Relaxed structures: P63mc GaN(10-10) on R-3m Sr3P2O8(0001)

3 cells of GaN(10-10) on 2 of Sr3P2O8(0001), with [0001] along [1-210]; the film is strained by +3.5% and −2.7% in the plane and +0.1% along its normal. The learned potential PET-MAD placed the film on the substrate, for up to three pairs of terminations. DFT then relaxed up to 6 Å on each side of the interface, with the rest of the substrate held and the rest of the film rigid, and the same atoms of each slab alone.

The strained slab of P63mc GaN(10-10) alone (42 Ga and 42 N atoms), relaxed in r2SCAN+rVV10:
84
Lattice="5.3633 0 0 0 9.2895 0 0 0 30.72" pbc="T T F"
N 3.706 1.403 6.653
N 3.706 4.499 6.653
N 3.706 7.596 6.653
Ga 0.136 1.402 6.909
Ga 0.136 4.499 6.909
Ga 0.136 7.595 6.909
N 1.036 2.951 7.532
Ga 3.016 2.951 7.453
N 1.036 6.047 7.532
Ga 3.016 6.047 7.453
N 1.036 9.144 7.532
Ga 3.016 9.144 7.453
Ga 0.291 2.95 9.422
N 3.688 2.951 9.373
Ga 0.291 6.047 9.422
N 3.688 6.048 9.373
Ga 0.291 9.143 9.422
N 3.688 9.144 9.373
N 1.017 1.402 10.312
Ga 3.01 1.403 10.292
N 1.017 4.499 10.312
Ga 3.01 4.499 10.292
N 1.017 7.595 10.312
Ga 3.01 7.596 10.292
Ga 0.311 1.401 12.135
N 3.691 1.405 12.126
Ga 0.311 4.497 12.135
N 3.691 4.502 12.126
Ga 0.311 7.594 12.135
N 3.691 7.598 12.126
N 1.009 2.95 13.074
Ga 2.993 2.953 13.066
N 1.009 6.047 13.074
Ga 2.993 6.049 13.066
N 1.009 9.143 13.074
Ga 2.993 9.146 13.066
Ga 0.311 2.949 14.895
N 3.691 2.953 14.886
Ga 0.311 6.046 14.895
N 3.691 6.05 14.886
Ga 0.311 9.142 14.895
N 3.691 9.146 14.886
N 1.009 1.402 15.834
Ga 2.993 1.404 15.826
N 1.009 4.498 15.834
Ga 2.993 4.501 15.826
N 1.009 7.595 15.834
Ga 2.993 7.597 15.826
N 3.691 1.405 17.646
N 3.691 4.502 17.646
N 3.691 7.598 17.646
Ga 0.311 1.401 17.654
Ga 0.311 4.497 17.654
Ga 0.311 7.594 17.654
N 1.009 2.95 18.594
Ga 2.993 2.953 18.585
N 1.009 6.047 18.594
Ga 2.993 6.049 18.585
N 1.009 9.143 18.594
Ga 2.993 9.146 18.585
Ga 0.327 2.95 20.425
N 3.699 2.951 20.408
Ga 0.327 6.047 20.425
N 3.699 6.048 20.408
Ga 0.327 9.143 20.425
N 3.699 9.144 20.408
N 1.006 1.402 21.35
Ga 2.971 1.403 21.292
N 1.006 4.498 21.35
Ga 2.971 4.5 21.292
N 1.006 7.595 21.35
Ga 2.971 7.596 21.292
N 3.716 1.403 23.187
N 3.716 4.5 23.187
N 3.716 7.596 23.187
Ga 0.332 1.402 23.261
Ga 0.332 4.498 23.261
Ga 0.332 7.595 23.261
Ga 2.814 2.952 23.803
Ga 2.814 6.048 23.803
Ga 2.814 9.145 23.803
N 1.022 2.95 24.072
N 1.022 6.046 24.072
N 1.022 9.143 24.072
